Relaxed structures from a DFT study of these cases:
- a 2-atom Pt cluster on TiN(111), with a full layer of NH in the places of the next N
- a single Pt adatom on TiN(111), with a full layer of NH in the places of the next N
- a 3-atom Pt cluster on TiN(111), with a full layer of NH in the places of the next N
- a 4-atom Pt cluster on TiN(111), with a full layer of NH in the places of the next N
- a 5-atom Pt cluster on TiN(111), with a full layer of NH in the places of the next N
- a 6-atom Pt cluster on TiN(111), with a full layer of NH in the places of the next N

They can include metastable forms and reference structures, such as a clean host or a free molecule. Learned potentials proposed many of the starting structures, and made any amorphous part.

A slab (H12N48O12Pt4Ti48, net moment 0.1 μB), relaxed in r2SCAN+rVV10 with the first 48 atoms held:
124
Lattice="10.3475 0 0 -5.1737 8.9612 0 0 0 28.9" pbc="T T F"
O 1.725 0 2
O 6.898 0 2
O -0.862 1.494 2
O 4.311 1.494 2
O 1.725 2.987 2
O 6.898 2.987 2
O -0.862 4.481 2
O 4.311 4.481 2
O -3.449 5.974 2
O 1.725 5.974 2
O -0.862 7.468 2
O 4.311 7.468 2
Ti 3.449 0 2.95
Ti 8.623 0 2.95
Ti 0.862 1.494 2.95
Ti 6.036 1.494 2.95
Ti -1.725 2.987 2.95
Ti 3.449 2.987 2.95
Ti 0.862 4.481 2.95
Ti 6.036 4.481 2.95
Ti -1.725 5.974 2.95
Ti 3.449 5.974 2.95
Ti -4.312 7.468 2.95
Ti 0.862 7.468 2.95
N 0 0 4.17
N 5.174 0 4.17
N 2.587 1.494 4.17
N 7.761 1.494 4.17
N 0 2.987 4.17
N 5.174 2.987 4.17
N -2.587 4.481 4.17
N 2.587 4.481 4.17
N 0 5.974 4.17
N 5.174 5.974 4.17
N -2.587 7.468 4.17
N 2.587 7.468 4.17
Ti 1.725 0 5.389
Ti 6.898 0 5.389
Ti -0.862 1.494 5.389
Ti 4.311 1.494 5.389
Ti 1.725 2.987 5.389
Ti 6.898 2.987 5.389
Ti -0.862 4.481 5.389
Ti 4.311 4.481 5.389
Ti -3.449 5.974 5.389
Ti 1.725 5.974 5.389
Ti -0.862 7.468 5.389
Ti 4.311 7.468 5.389
N 3.455 0.004 6.614
N 8.619 0.005 6.607
N 0.866 1.494 6.6
N 6.037 1.495 6.617
N 3.456 2.983 6.615
N 8.618 2.986 6.604
N 0.862 4.482 6.601
N 6.031 4.476 6.611
N -1.728 5.979 6.598
N 3.447 5.973 6.601
N -4.312 7.47 6.598
N 0.859 7.474 6.609
Ti 0.007 0.004 7.815
Ti 2.577 1.498 7.821
Ti 7.759 1.502 7.847
Ti -0.002 2.987 7.804
Ti -2.582 4.489 7.799
Ti 2.584 4.489 7.814
Ti -0.014 5.974 7.813
Ti 5.163 5.99 7.806
Ti -2.596 7.461 7.819
Ti 2.589 7.463 7.804
Ti 5.181 0.023 7.858
Ti 5.174 2.972 7.862
N 1.73 0.002 9.036
N -0.852 1.497 9.034
N 1.737 2.993 9.04
N -0.87 4.485 9.033
N 4.291 4.475 9.042
N 1.728 5.969 9.027
N 6.893 5.97 9.038
N -0.867 7.461 9.029
N 4.313 7.465 9.033
N 6.891 0.029 9.074
N 4.342 1.508 9.12
N 6.885 2.964 9.071
Ti 0.818 1.508 10.225
Ti -1.723 3.031 10.224
Ti 6.054 4.526 10.212
Ti 0.882 7.438 10.239
Ti -1.717 8.94 10.244
Ti 3.456 8.922 10.223
Ti 3.421 3 10.328
Ti 0.856 4.476 10.258
Ti -1.724 5.988 10.299
Ti 3.449 5.97 10.293
Ti -4.312 7.49 10.279
Ti 6.07 1.483 10.553
N 0.008 0.011 11.344
N -0.006 2.987 11.338
N 2.554 4.514 11.345
N 7.748 4.492 11.333
N -0.006 5.963 11.331
N 5.175 5.991 11.332
N -2.589 7.473 11.348
N 2.593 7.453 11.327
N -0.004 8.829 11.325
N 2.566 1.459 11.427
N 5.138 3.095 11.421
N 7.893 1.479 11.472
H 1.872 1.179 12.128
H 8.719 1.662 12.057
H 5.573 3.618 12.189
H 7.77 4.414 12.348
H 0.031 5.982 12.346
H 5.183 5.995 12.348
H 2.545 7.578 12.336
H -0.085 8.726 12.337
H 0.066 3.052 12.351
H 2.576 4.455 12.361
H -2.572 7.533 12.364
H 5.086 8.924 12.356
Pt 3.944 2.065 12.855
Pt 6.759 1.422 13.16
Pt 3.141 0.972 14.931
Pt 5.278 2.172 14.976

A slab (H12N48O12Pt4Ti48), relaxed in r2SCAN+rVV10 with the first 48 atoms held:
124
Lattice="10.3475 0 0 -5.1737 8.9612 0 0 0 28.9" pbc="T T F"
O 1.725 0 2
O 6.898 0 2
O -0.862 1.494 2
O 4.311 1.494 2
O 1.725 2.987 2
O 6.898 2.987 2
O -0.862 4.481 2
O 4.311 4.481 2
O -3.449 5.974 2
O 1.725 5.974 2
O -0.862 7.468 2
O 4.311 7.468 2
Ti 3.449 0 2.95
Ti 8.623 0 2.95
Ti 0.862 1.494 2.95
Ti 6.036 1.494 2.95
Ti -1.725 2.987 2.95
Ti 3.449 2.987 2.95
Ti 0.862 4.481 2.95
Ti 6.036 4.481 2.95
Ti -1.725 5.974 2.95
Ti 3.449 5.974 2.95
Ti -4.312 7.468 2.95
Ti 0.862 7.468 2.95
N 0 0 4.17
N 5.174 0 4.17
N 2.587 1.494 4.17
N 7.761 1.494 4.17
N 0 2.987 4.17
N 5.174 2.987 4.17
N -2.587 4.481 4.17
N 2.587 4.481 4.17
N 0 5.974 4.17
N 5.174 5.974 4.17
N -2.587 7.468 4.17
N 2.587 7.468 4.17
Ti 1.725 0 5.389
Ti 6.898 0 5.389
Ti -0.862 1.494 5.389
Ti 4.311 1.494 5.389
Ti 1.725 2.987 5.389
Ti 6.898 2.987 5.389
Ti -0.862 4.481 5.389
Ti 4.311 4.481 5.389
Ti -3.449 5.974 5.389
Ti 1.725 5.974 5.389
Ti -0.862 7.468 5.389
Ti 4.311 7.468 5.389
N 3.454 0.007 6.604
N 0.865 1.501 6.607
N 6.039 1.488 6.607
N 3.45 2.993 6.609
N 8.623 2.979 6.61
N 0.859 4.476 6.612
N 6.035 4.483 6.604
N -1.723 5.975 6.608
N 3.448 5.976 6.608
N -4.307 7.476 6.603
N 0.865 7.458 6.61
N 3.45 8.957 6.604
Ti 0.003 0.016 7.812
Ti 2.598 1.501 7.818
Ti 7.761 1.472 7.842
Ti -0.004 2.985 7.846
Ti 5.189 2.98 7.806
Ti 2.586 4.492 7.825
Ti 7.76 4.476 7.814
Ti 0.004 5.965 7.837
Ti 5.188 5.986 7.807
Ti -2.577 7.484 7.825
Ti 2.591 7.469 7.826
Ti 0.008 8.944 7.818
N 1.726 0.018 9.046
N 4.317 1.497 9.04
N 6.893 2.982 9.04
N 4.323 4.493 9.018
N 6.889 5.975 9.023
N -0.865 7.474 9.04
N 4.313 7.462 9.038
N 9.481 1.481 9.052
N 1.723 3.011 9.058
N -0.841 4.478 9.063
N 1.725 5.961 9.07
N 1.718 8.94 9.059
Ti 0.884 1.475 10.249
Ti -1.763 5.965 10.229
Ti 0.858 7.476 10.239
Ti 3.45 0.005 10.309
Ti 8.658 0.014 10.262
Ti 6.039 1.49 10.287
Ti 3.438 3.016 10.305
Ti 8.597 2.978 10.251
Ti 6.043 4.476 10.288
Ti 3.473 5.97 10.315
Ti -4.302 7.47 10.264
Ti 0.904 4.47 10.356
N 2.592 1.487 11.336
N 5.189 2.979 11.339
N 2.707 4.462 11.289
N 7.726 4.47 11.316
N 5.236 5.985 11.33
N -2.591 7.475 11.332
N 0.007 0.01 11.354
N 7.763 1.464 11.355
N -0.166 5.979 11.437
N 0 8.949 11.36
N -0.08 2.993 11.487
N 2.551 7.405 11.506
H -0.098 6.72 12.143
H -0.031 2.231 12.168
H 2.588 8.116 12.238
H 2.571 1.654 12.345
H -2.456 4.494 12.321
H 5.163 5.964 12.347
H -2.56 7.416 12.346
H 5.187 0.061 12.375
H 7.775 1.591 12.364
H 5.1 3.049 12.35
H 5.225 8.861 12.364
Pt 2.593 5.699 12.849
Pt 0.221 4.514 12.925
H 2.717 2.398 14.173
Pt 2.076 3.807 14.508
Pt 0.966 6.133 14.745

A slab (H12N48O12Pt4Ti48, net moment 0.9 μB), relaxed in RPBE with the first 48 atoms held:
124
Lattice="10.3475 0 0 -5.1737 8.9612 0 0 0 28.9" pbc="T T F"
O 1.725 0 2
O 6.898 0 2
O -0.862 1.494 2
O 4.311 1.494 2
O 1.725 2.987 2
O 6.898 2.987 2
O -0.862 4.481 2
O 4.311 4.481 2
O -3.449 5.974 2
O 1.725 5.974 2
O -0.862 7.468 2
O 4.311 7.468 2
Ti 3.449 0 2.95
Ti 8.623 0 2.95
Ti 0.862 1.494 2.95
Ti 6.036 1.494 2.95
Ti -1.725 2.987 2.95
Ti 3.449 2.987 2.95
Ti 0.862 4.481 2.95
Ti 6.036 4.481 2.95
Ti -1.725 5.974 2.95
Ti 3.449 5.974 2.95
Ti -4.312 7.468 2.95
Ti 0.862 7.468 2.95
N 0 0 4.17
N 5.174 0 4.17
N 2.587 1.494 4.17
N 7.761 1.494 4.17
N 0 2.987 4.17
N 5.174 2.987 4.17
N -2.587 4.481 4.17
N 2.587 4.481 4.17
N 0 5.974 4.17
N 5.174 5.974 4.17
N -2.587 7.468 4.17
N 2.587 7.468 4.17
Ti 1.725 0 5.389
Ti 6.898 0 5.389
Ti -0.862 1.494 5.389
Ti 4.311 1.494 5.389
Ti 1.725 2.987 5.389
Ti 6.898 2.987 5.389
Ti -0.862 4.481 5.389
Ti 4.311 4.481 5.389
Ti -3.449 5.974 5.389
Ti 1.725 5.974 5.389
Ti -0.862 7.468 5.389
Ti 4.311 7.468 5.389
N 3.45 0.002 6.639
N 0.863 1.492 6.641
N 6.036 1.494 6.638
N -1.723 2.986 6.636
N 3.447 2.987 6.641
N 0.863 4.48 6.639
N 6.034 4.481 6.636
N -1.724 5.976 6.636
N 3.447 5.974 6.642
N -4.312 7.468 6.639
N 0.864 7.469 6.639
N 3.45 8.959 6.641
Ti 5.175 0.003 7.873
Ti 2.587 1.491 7.88
Ti 7.764 1.492 7.871
Ti 0 2.985 7.873
Ti 5.17 2.989 7.871
Ti -2.587 4.481 7.858
Ti 2.58 4.478 7.884
Ti 0.005 5.977 7.871
Ti 5.172 5.973 7.873
Ti -2.587 7.473 7.871
Ti 2.585 7.467 7.88
Ti 5.174 8.954 7.884
N 1.725 0 9.127
N 6.897 0 9.121
N -0.863 1.494 9.12
N 4.312 1.492 9.121
N 1.725 2.99 9.127
N 6.897 2.985 9.105
N -0.86 4.478 9.106
N 4.311 4.481 9.119
N 1.724 5.974 9.127
N 6.895 5.974 9.106
N -0.861 7.469 9.111
N 4.314 7.47 9.128
Ti -1.732 5.961 10.348
Ti 8.615 0.016 10.399
Ti 0.865 1.508 10.382
Ti 6.033 1.489 10.385
Ti 3.466 2.988 10.396
Ti 8.612 2.988 10.371
Ti 0.861 4.492 10.404
Ti 6.043 4.472 10.371
Ti 3.461 5.983 10.383
Ti -4.301 7.472 10.404
Ti 0.853 7.454 10.39
Ti -1.733 8.946 10.39
N 7.759 4.478 11.426
N -0.001 0.007 11.469
N 2.588 1.496 11.467
N 7.758 1.498 11.461
N -0.004 2.992 11.465
N 5.179 2.987 11.46
N 2.594 4.483 11.469
N -0.009 5.971 11.462
N 5.18 5.973 11.465
N -2.584 7.459 11.463
N 2.588 7.47 11.467
N -0.005 8.953 11.467
H 0.012 0.004 12.49
H 5.185 0.025 12.489
H 2.606 1.479 12.488
H 7.716 1.6 12.511
H -0.099 3.024 12.483
H 5.276 3.019 12.507
H -2.576 4.486 12.481
H 2.588 4.49 12.49
H 5.259 5.906 12.483
H -0.206 6.004 12.487
H -2.457 7.302 12.487
H 2.56 7.476 12.488
Pt -2.586 4.484 14.704
Pt -1.379 6.532 14.684
Pt 7.687 1.963 14.812
Pt 5.581 3.232 14.851

A slab (H12N48O12Pt4Ti48), relaxed in PBEsol with the first 48 atoms held:
124
Lattice="10.3475 0 0 -5.1737 8.9612 0 0 0 28.9" pbc="T T F"
O 1.725 0 2
O 6.898 0 2
O -0.862 1.494 2
O 4.311 1.494 2
O 1.725 2.987 2
O 6.898 2.987 2
O -0.862 4.481 2
O 4.311 4.481 2
O -3.449 5.974 2
O 1.725 5.974 2
O -0.862 7.468 2
O 4.311 7.468 2
Ti 3.449 0 2.95
Ti 8.623 0 2.95
Ti 0.862 1.494 2.95
Ti 6.036 1.494 2.95
Ti -1.725 2.987 2.95
Ti 3.449 2.987 2.95
Ti 0.862 4.481 2.95
Ti 6.036 4.481 2.95
Ti -1.725 5.974 2.95
Ti 3.449 5.974 2.95
Ti -4.312 7.468 2.95
Ti 0.862 7.468 2.95
N 0 0 4.17
N 5.174 0 4.17
N 2.587 1.494 4.17
N 7.761 1.494 4.17
N 0 2.987 4.17
N 5.174 2.987 4.17
N -2.587 4.481 4.17
N 2.587 4.481 4.17
N 0 5.974 4.17
N 5.174 5.974 4.17
N -2.587 7.468 4.17
N 2.587 7.468 4.17
Ti 1.725 0 5.389
Ti 6.898 0 5.389
Ti -0.862 1.494 5.389
Ti 4.311 1.494 5.389
Ti 1.725 2.987 5.389
Ti 6.898 2.987 5.389
Ti -0.862 4.481 5.389
Ti 4.311 4.481 5.389
Ti -3.449 5.974 5.389
Ti 1.725 5.974 5.389
Ti -0.862 7.468 5.389
Ti 4.311 7.468 5.389
N 3.45 0.003 6.591
N 0.863 1.49 6.594
N 6.036 1.495 6.59
N -1.722 2.985 6.587
N 3.445 2.988 6.594
N 0.863 4.48 6.591
N 6.033 4.481 6.588
N -1.723 5.977 6.587
N 3.446 5.973 6.594
N -4.312 7.468 6.591
N 0.864 7.47 6.591
N 3.452 8.958 6.593
Ti 5.176 0.004 7.789
Ti 2.586 1.491 7.797
Ti 7.765 1.489 7.785
Ti 0.003 2.984 7.788
Ti 5.168 2.988 7.785
Ti -2.587 4.48 7.766
Ti 2.577 4.476 7.807
Ti 0.009 5.977 7.786
Ti 5.169 5.976 7.789
Ti -2.589 7.477 7.786
Ti 2.584 7.466 7.796
Ti 5.175 8.951 7.806
N 1.723 0 9.021
N -0.862 1.494 9.008
N 4.312 1.49 9.013
N 1.725 2.995 9.024
N 6.895 2.981 8.985
N -0.857 4.478 8.989
N 4.312 4.481 9.009
N 1.726 5.973 9.021
N 6.893 5.977 8.989
N -0.862 7.469 8.993
N 4.319 7.472 9.024
N 1.721 8.96 9.012
Ti 0.864 1.515 10.246
Ti 8.605 2.989 10.222
Ti 6.047 4.467 10.224
Ti -1.734 5.959 10.204
Ti 3.466 5.987 10.246
Ti 8.611 0.024 10.265
Ti 6.034 1.489 10.26
Ti 3.476 2.989 10.268
Ti 0.854 4.505 10.29
Ti 0.849 7.445 10.251
Ti -4.286 7.473 10.29
Ti -1.738 8.937 10.252
N 7.755 4.472 11.22
N -0.002 0.012 11.306
N 2.589 1.496 11.3
N 7.756 1.5 11.285
N -0.012 2.993 11.302
N 5.182 2.987 11.287
N 2.597 4.485 11.306
N -0.018 5.977 11.292
N 5.184 5.968 11.302
N -2.575 7.453 11.292
N 2.589 7.471 11.299
N -0.008 8.946 11.303
H 0.009 0.011 12.331
H 5.186 0.014 12.33
H 2.611 1.462 12.324
H -0.185 3.041 12.317
H -2.565 4.513 12.326
H 2.585 4.497 12.331
H 5.312 5.849 12.318
H -0.333 6.096 12.343
H -2.313 7.235 12.347
H 2.547 7.476 12.323
H 7.744 1.692 12.375
H 5.365 3.067 12.377
Pt -1.331 6.689 14.033
Pt -2.491 4.618 14.203
Pt 7.822 2.125 14.3
Pt 5.721 3.335 14.301

A slab (H12N48O12Pt4Ti48), relaxed in RPBE with the first 48 atoms held:
124
Lattice="10.3475 0 0 -5.1737 8.9612 0 0 0 28.9" pbc="T T F"
O 1.725 0 2
O 6.898 0 2
O -0.862 1.494 2
O 4.311 1.494 2
O 1.725 2.987 2
O 6.898 2.987 2
O -0.862 4.481 2
O 4.311 4.481 2
O -3.449 5.974 2
O 1.725 5.974 2
O -0.862 7.468 2
O 4.311 7.468 2
Ti 3.449 0 2.95
Ti 8.623 0 2.95
Ti 0.862 1.494 2.95
Ti 6.036 1.494 2.95
Ti -1.725 2.987 2.95
Ti 3.449 2.987 2.95
Ti 0.862 4.481 2.95
Ti 6.036 4.481 2.95
Ti -1.725 5.974 2.95
Ti 3.449 5.974 2.95
Ti -4.312 7.468 2.95
Ti 0.862 7.468 2.95
N 0 0 4.17
N 5.174 0 4.17
N 2.587 1.494 4.17
N 7.761 1.494 4.17
N 0 2.987 4.17
N 5.174 2.987 4.17
N -2.587 4.481 4.17
N 2.587 4.481 4.17
N 0 5.974 4.17
N 5.174 5.974 4.17
N -2.587 7.468 4.17
N 2.587 7.468 4.17
Ti 1.725 0 5.389
Ti 6.898 0 5.389
Ti -0.862 1.494 5.389
Ti 4.311 1.494 5.389
Ti 1.725 2.987 5.389
Ti 6.898 2.987 5.389
Ti -0.862 4.481 5.389
Ti 4.311 4.481 5.389
Ti -3.449 5.974 5.389
Ti 1.725 5.974 5.389
Ti -0.862 7.468 5.389
Ti 4.311 7.468 5.389
N 3.444 0.01 6.634
N 0.864 1.501 6.636
N 6.032 1.5 6.644
N -1.73 2.997 6.633
N 0.87 4.482 6.641
N -1.732 5.977 6.636
N 0.864 7.461 6.625
N 6.031 7.462 6.641
N 3.454 8.957 6.625
N 3.452 2.992 6.657
N 6.03 4.481 6.657
N 3.459 5.957 6.651
Ti 7.783 1.491 7.843
Ti 2.587 7.468 7.848
Ti -0.009 8.941 7.843
Ti -0.002 0.009 7.864
Ti 2.582 1.497 7.899
Ti -0.012 2.997 7.862
Ti 5.16 3.012 7.938
Ti -2.588 4.486 7.899
Ti 2.585 4.473 7.916
Ti -0.006 5.981 7.864
Ti 5.182 5.972 7.916
Ti -2.59 7.483 7.862
N 1.723 0.008 9.114
N -0.859 1.506 9.099
N 4.284 1.506 9.12
N 6.902 3.017 9.119
N -0.868 4.486 9.114
N 1.738 5.981 9.111
N -0.875 7.472 9.099
N 4.299 7.459 9.111
N 1.742 8.931 9.059
N 1.761 2.998 9.154
N 4.322 4.463 9.246
N 6.871 5.948 9.154
Ti 6.08 1.417 10.234
Ti 0.825 1.539 10.312
Ti 0.785 4.492 10.306
Ti -1.745 6.029 10.312
Ti -4.283 7.54 10.305
Ti 0.857 7.454 10.342
Ti 3.464 8.959 10.342
Ti 8.609 2.958 10.351
Ti 3.427 6.013 10.417
Ti -1.692 8.959 10.352
Ti 3.433 2.978 10.655
Ti 6.052 4.49 10.655
N 7.774 1.457 11.416
N 5.299 2.771 11.355
N 0.025 8.932 11.416
N 0.009 0.039 11.452
N -0.022 3.008 11.454
N -0.038 5.986 11.452
N -2.594 7.497 11.454
N 2.564 7.507 11.46
N 2.44 4.577 11.597
N 5.164 6.149 11.597
N 2.58 1.442 11.686
N -2.538 4.461 11.686
H 1.917 0.881 12.237
H -1.72 4.754 12.237
H 5.181 0.093 12.43
H 7.676 1.534 12.43
H 5.419 2.564 12.366
H 1.753 4.518 12.356
H 5.558 6.716 12.356
H 10.232 0.049 12.466
H 0.009 2.937 12.473
H 0.015 6.099 12.466
H -2.548 7.435 12.473
H 2.544 7.542 12.479
Pt 4.166 4.733 12.714
Pt 3.399 2.393 13.458
Pt 6.576 4.227 13.458
Pt 4.749 3.724 15.172

A slab (H12N48O12Pt4Ti48), relaxed in PBEsol with the first 48 atoms held:
124
Lattice="10.3475 0 0 -5.1737 8.9612 0 0 0 28.9" pbc="T T F"
O 1.725 0 2
O 6.898 0 2
O -0.862 1.494 2
O 4.311 1.494 2
O 1.725 2.987 2
O 6.898 2.987 2
O -0.862 4.481 2
O 4.311 4.481 2
O -3.449 5.974 2
O 1.725 5.974 2
O -0.862 7.468 2
O 4.311 7.468 2
Ti 3.449 0 2.95
Ti 8.623 0 2.95
Ti 0.862 1.494 2.95
Ti 6.036 1.494 2.95
Ti -1.725 2.987 2.95
Ti 3.449 2.987 2.95
Ti 0.862 4.481 2.95
Ti 6.036 4.481 2.95
Ti -1.725 5.974 2.95
Ti 3.449 5.974 2.95
Ti -4.312 7.468 2.95
Ti 0.862 7.468 2.95
N 0 0 4.17
N 5.174 0 4.17
N 2.587 1.494 4.17
N 7.761 1.494 4.17
N 0 2.987 4.17
N 5.174 2.987 4.17
N -2.587 4.481 4.17
N 2.587 4.481 4.17
N 0 5.974 4.17
N 5.174 5.974 4.17
N -2.587 7.468 4.17
N 2.587 7.468 4.17
Ti 1.725 0 5.389
Ti 6.898 0 5.389
Ti -0.862 1.494 5.389
Ti 4.311 1.494 5.389
Ti 1.725 2.987 5.389
Ti 6.898 2.987 5.389
Ti -0.862 4.481 5.389
Ti 4.311 4.481 5.389
Ti -3.449 5.974 5.389
Ti 1.725 5.974 5.389
Ti -0.862 7.468 5.389
Ti 4.311 7.468 5.389
N 3.444 0.01 6.588
N 0.864 1.501 6.589
N 6.033 1.499 6.596
N -1.73 2.997 6.588
N 3.452 2.991 6.609
N 0.868 4.483 6.595
N 6.031 4.48 6.609
N -1.732 5.977 6.589
N 3.458 5.958 6.603
N 0.863 7.461 6.58
N 6.031 7.464 6.595
N 3.454 8.957 6.58
Ti -0.004 0.011 7.788
Ti 2.581 1.497 7.817
Ti 7.781 1.492 7.771
Ti -0.009 2.995 7.786
Ti 5.162 3.008 7.848
Ti -2.587 4.487 7.818
Ti 2.587 4.474 7.831
Ti -0.008 5.983 7.788
Ti 5.179 5.971 7.831
Ti -2.589 7.48 7.786
Ti 2.586 7.469 7.771
Ti -0.009 8.943 7.771
N 1.722 0.008 9.008
N -0.86 1.504 8.993
N 4.28 1.505 9.012
N 1.759 2.995 9.041
N 6.904 3.02 9.012
N -0.867 4.487 9.008
N 6.874 5.948 9.041
N 1.737 5.984 9.003
N -0.873 7.471 8.993
N 4.297 7.462 9.003
N 1.743 8.929 8.959
N 4.323 4.461 9.123
Ti 6.082 1.415 10.106
Ti 8.634 0.002 10.208
Ti 0.823 1.538 10.174
Ti 8.617 2.954 10.208
Ti 0.79 4.494 10.173
Ti -1.743 6.03 10.175
Ti -4.287 7.537 10.173
Ti 0.855 7.459 10.208
Ti -1.693 8.949 10.209
Ti 3.423 6.02 10.271
Ti 3.438 2.971 10.477
Ti 6.056 4.482 10.477
N 5.3 2.769 11.187
N 0.012 0.036 11.294
N 7.772 1.461 11.26
N -0.015 3.01 11.295
N -0.037 5.982 11.294
N -2.599 7.492 11.295
N 2.564 7.506 11.297
N 0.022 8.935 11.26
N 2.44 4.579 11.415
N 5.162 6.151 11.415
N 2.566 1.421 11.502
N -2.514 4.463 11.502
H 1.875 0.833 12.007
H -1.658 4.766 12.007
H 5.426 2.551 12.209
H 1.746 4.489 12.177
H 5.587 6.706 12.177
H 10.216 0.044 12.31
H 5.151 0.136 12.274
H 7.655 1.582 12.274
H 0.018 2.929 12.318
H 0.028 6.11 12.31
H -2.546 7.423 12.318
H 2.553 7.526 12.321
Pt 4.165 4.735 12.462
Pt 3.41 2.397 13.126
Pt 6.567 4.22 13.126
Pt 4.761 3.702 14.813

A slab (H12N48O12Pt5Ti48), relaxed in r2SCAN+rVV10 with the first 48 atoms held:
125
Lattice="10.3475 0 0 -5.1737 8.9612 0 0 0 28.9" pbc="T T F"
O 1.725 0 2
O 6.898 0 2
O -0.862 1.494 2
O 4.311 1.494 2
O 1.725 2.987 2
O 6.898 2.987 2
O -0.862 4.481 2
O 4.311 4.481 2
O -3.449 5.974 2
O 1.725 5.974 2
O -0.862 7.468 2
O 4.311 7.468 2
Ti 3.449 0 2.95
Ti 8.623 0 2.95
Ti 0.862 1.494 2.95
Ti 6.036 1.494 2.95
Ti -1.725 2.987 2.95
Ti 3.449 2.987 2.95
Ti 0.862 4.481 2.95
Ti 6.036 4.481 2.95
Ti -1.725 5.974 2.95
Ti 3.449 5.974 2.95
Ti -4.312 7.468 2.95
Ti 0.862 7.468 2.95
N 0 0 4.17
N 5.174 0 4.17
N 2.587 1.494 4.17
N 7.761 1.494 4.17
N 0 2.987 4.17
N 5.174 2.987 4.17
N -2.587 4.481 4.17
N 2.587 4.481 4.17
N 0 5.974 4.17
N 5.174 5.974 4.17
N -2.587 7.468 4.17
N 2.587 7.468 4.17
Ti 1.725 0 5.389
Ti 6.898 0 5.389
Ti -0.862 1.494 5.389
Ti 4.311 1.494 5.389
Ti 1.725 2.987 5.389
Ti 6.898 2.987 5.389
Ti -0.862 4.481 5.389
Ti 4.311 4.481 5.389
Ti -3.449 5.974 5.389
Ti 1.725 5.974 5.389
Ti -0.862 7.468 5.389
Ti 4.311 7.468 5.389
N 3.45 -0.001 6.607
N 8.626 0.003 6.606
N 0.866 1.492 6.608
N 6.038 1.496 6.605
N -1.725 2.986 6.605
N 3.448 2.985 6.606
N 0.862 4.479 6.603
N 6.031 4.482 6.606
N -1.727 5.973 6.603
N 3.448 5.977 6.604
N -4.312 7.468 6.607
N 0.864 7.469 6.603
Ti 0.005 0.003 7.819
Ti 5.182 0.005 7.808
Ti 2.595 1.488 7.822
Ti 7.76 1.492 7.826
Ti 0 2.981 7.808
Ti 5.173 2.985 7.812
Ti 2.589 4.481 7.804
Ti 7.75 4.48 7.803
Ti -0.002 5.976 7.796
Ti 5.166 5.981 7.814
Ti -2.587 7.467 7.814
Ti 2.59 7.476 7.812
N 4.306 1.496 9.049
N 9.484 1.492 9.05
N 1.725 2.987 9.036
N 6.899 2.985 9.041
N -0.86 4.485 9.024
N 4.317 4.481 9.039
N -3.448 5.976 9.037
N 1.729 5.973 9.023
N -0.867 7.47 9.029
N 1.723 8.96 9.047
N 1.72 0.004 9.053
N 4.313 7.462 9.051
Ti 0.844 1.51 10.308
Ti 6.024 1.49 10.294
Ti -1.721 2.988 10.295
Ti 3.438 3.013 10.313
Ti 0.88 4.486 10.297
Ti 6.061 4.474 10.282
Ti -1.713 5.964 10.307
Ti 3.448 5.955 10.314
Ti -4.292 7.464 10.314
Ti 0.856 7.465 10.257
Ti -1.742 8.956 10.309
Ti 3.439 8.951 10.302
N 2.583 1.501 11.348
N 7.755 1.495 11.345
N -0.002 2.994 11.321
N 5.177 2.99 11.346
N -2.581 4.478 11.312
N 2.586 4.487 11.315
N 0.004 5.978 11.289
N 5.182 5.969 11.347
N -2.581 7.464 11.337
N 2.577 7.461 11.341
N -0.005 8.952 11.34
N 5.17 8.96 11.349
H 0.013 0.001 12.366
H 7.761 1.548 12.362
H 2.552 1.555 12.364
H 5.179 3.05 12.364
H 0.001 3.221 12.374
H -2.567 4.48 12.396
H 5.205 5.925 12.364
H 0.087 6.034 12.358
H -2.437 7.308 12.399
H 2.491 7.335 12.352
H -0.017 8.853 12.355
H 2.491 4.51 12.477
Pt -0.113 3.886 14.312
Pt 2.346 4.537 14.277
Pt 0.436 6.219 14.313
Pt -2.534 4.468 14.404
Pt -1.975 6.839 14.359
